Relaxed structures: Fm-3m Ca(111) on P63/mmc La(0001)

12 cells of Ca(111) on 13 of La(0001), with [1-21] along [7-5-20]; the film is strained by −0.6% and −0.6% in the plane and +0.2% along its normal. The learned potential PET-MAD placed the film on the substrate, for up to three pairs of terminations. DFT then relaxed up to 6 Å on each side of the interface, with the rest of the substrate held and the rest of the film rigid, and the same atoms of each slab alone.

The interface (Ca48La52), relaxed in r2SCAN+rVV10:
100
Lattice="-3.7503 12.9913 0 -9.3757 -9.7435 0 0 0 34.56" pbc="T T F"
La -9.372 -7.584 6.595
La -7.496 -4.337 6.595
La -9.372 -1.089 6.595
La -5.621 -1.089 6.595
La -1.871 -1.089 6.595
La -11.247 2.159 6.595
La -7.496 2.159 6.595
La -3.746 2.159 6.595
La -9.372 5.407 6.595
La -5.621 5.407 6.595
La -1.871 5.407 6.595
La -7.496 8.655 6.595
La -3.746 8.655 6.595
La -7.489 -6.507 9.364
La -9.364 -3.259 9.364
La -5.613 -3.259 9.364
La -11.239 -0.012 9.364
La -7.489 -0.012 9.364
La -3.738 -0.012 9.364
La -13.114 3.236 9.364
La -9.364 3.236 9.364
La -5.613 3.236 9.364
La -1.863 3.236 9.364
La -7.489 6.484 9.364
La -3.738 6.484 9.364
La -5.613 9.732 9.364
La -9.433 -5.396 12.427
La -5.629 -5.377 12.395
La -11.286 -2.177 12.441
La -7.497 -2.166 12.431
La -3.663 -2.166 12.426
La -9.361 1.074 12.426
La -1.831 1.126 12.389
La -7.491 4.273 12.417
La -3.734 4.277 12.424
La -5.659 7.518 12.421
La -3.716 10.832 12.438
La -5.56 1.026 12.466
La -11.218 4.389 12.454
La -7.562 -6.284 15.306
La -9.362 -3.142 15.334
La -5.505 -3.127 15.281
La -3.531 -0.088 15.338
La -7.511 0.067 15.338
La -13.064 3.185 15.322
La -9.506 3.17 15.344
La -5.719 3.172 15.327
La -7.752 6.353 15.283
La -3.869 6.351 15.316
La -5.485 9.518 15.322
La -11.183 -0.092 15.356
La -1.887 3.214 15.364
Ca -9.759 -4.822 18.668
Ca -6.072 -3.771 18.721
Ca -8.863 -1.002 18.698
Ca -5.155 0.099 18.651
Ca -1.339 1.198 18.677
Ca -11.629 1.756 18.688
Ca -7.83 2.8 18.683
Ca -4.09 3.923 18.672
Ca -10.615 5.435 18.652
Ca -6.839 6.653 18.698
Ca -3.173 7.773 18.674
Ca -6.082 10.495 18.72
Ca -9.128 -6.926 21.912
Ca -8.213 -3.14 21.942
Ca -4.471 -2.049 21.934
Ca -11.018 -0.421 21.946
Ca -7.268 0.654 21.936
Ca -3.519 1.733 21.907
Ca -10.069 3.357 21.936
Ca -6.318 4.45 21.931
Ca -2.577 5.533 21.915
Ca -9.13 7.142 21.934
Ca -5.387 8.25 21.937
Ca -4.454 12.031 21.941
Ca -7.584 -5.289 25.147
Ca -10.397 -2.583 25.147
Ca -6.647 -1.5 25.147
Ca -2.897 -0.417 25.147
Ca -9.46 1.206 25.147
Ca -5.709 2.289 25.147
Ca -1.959 3.372 25.147
Ca -12.272 3.913 25.147
Ca -8.522 4.995 25.147
Ca -4.772 6.078 25.147
Ca -7.584 8.785 25.147
Ca -3.834 9.867 25.147
Ca -9.78 -4.745 28.297
Ca -6.029 -3.663 28.297
Ca -8.842 -0.956 28.297
Ca -5.092 0.126 28.297
Ca -1.341 1.209 28.297
Ca -11.655 1.75 28.297
Ca -7.904 2.833 28.297
Ca -4.154 3.915 28.297
Ca -10.717 5.539 28.297
Ca -6.967 6.622 28.297
Ca -3.217 7.705 28.297
Ca -6.029 10.411 28.297

The strained slab of Fm-3m Ca(111) alone (Ca48), relaxed in r2SCAN+rVV10:
48
Lattice="-3.7503 12.9913 0 -9.3757 -9.7435 0 0 0 23.04" pbc="T T F"
Ca -9.747 -4.735 6.783
Ca -6 -3.652 6.778
Ca -8.811 -0.946 6.788
Ca -5.062 0.137 6.78
Ca -1.311 1.219 6.781
Ca -11.624 1.761 6.786
Ca -7.874 2.844 6.784
Ca -4.123 3.928 6.784
Ca -10.685 5.548 6.781
Ca -6.936 6.633 6.779
Ca -3.185 7.718 6.78
Ca -5.998 10.421 6.78
Ca -9.118 -6.909 9.911
Ca -8.181 -3.119 9.915
Ca -4.432 -2.037 9.909
Ca -10.994 -0.414 9.918
Ca -7.243 0.671 9.915
Ca -3.494 1.751 9.912
Ca -10.057 3.374 9.916
Ca -6.309 4.459 9.913
Ca -2.557 5.542 9.913
Ca -9.12 7.165 9.909
Ca -5.367 8.248 9.911
Ca -4.431 12.037 9.914
Ca -7.561 -5.296 13.112
Ca -10.373 -2.589 13.112
Ca -6.623 -1.507 13.112
Ca -2.873 -0.424 13.112
Ca -9.436 1.2 13.112
Ca -5.686 2.282 13.112
Ca -1.935 3.365 13.112
Ca -12.248 3.906 13.112
Ca -8.498 4.989 13.112
Ca -4.748 6.072 13.112
Ca -7.561 8.778 13.112
Ca -3.81 9.861 13.112
Ca -9.756 -4.752 16.262
Ca -6.006 -3.669 16.262
Ca -8.818 -0.963 16.262
Ca -5.068 0.12 16.262
Ca -1.318 1.202 16.262
Ca -11.631 1.744 16.262
Ca -7.881 2.826 16.262
Ca -4.13 3.909 16.262
Ca -10.693 5.533 16.262
Ca -6.943 6.615 16.262
Ca -3.193 7.698 16.262
Ca -6.006 10.404 16.262
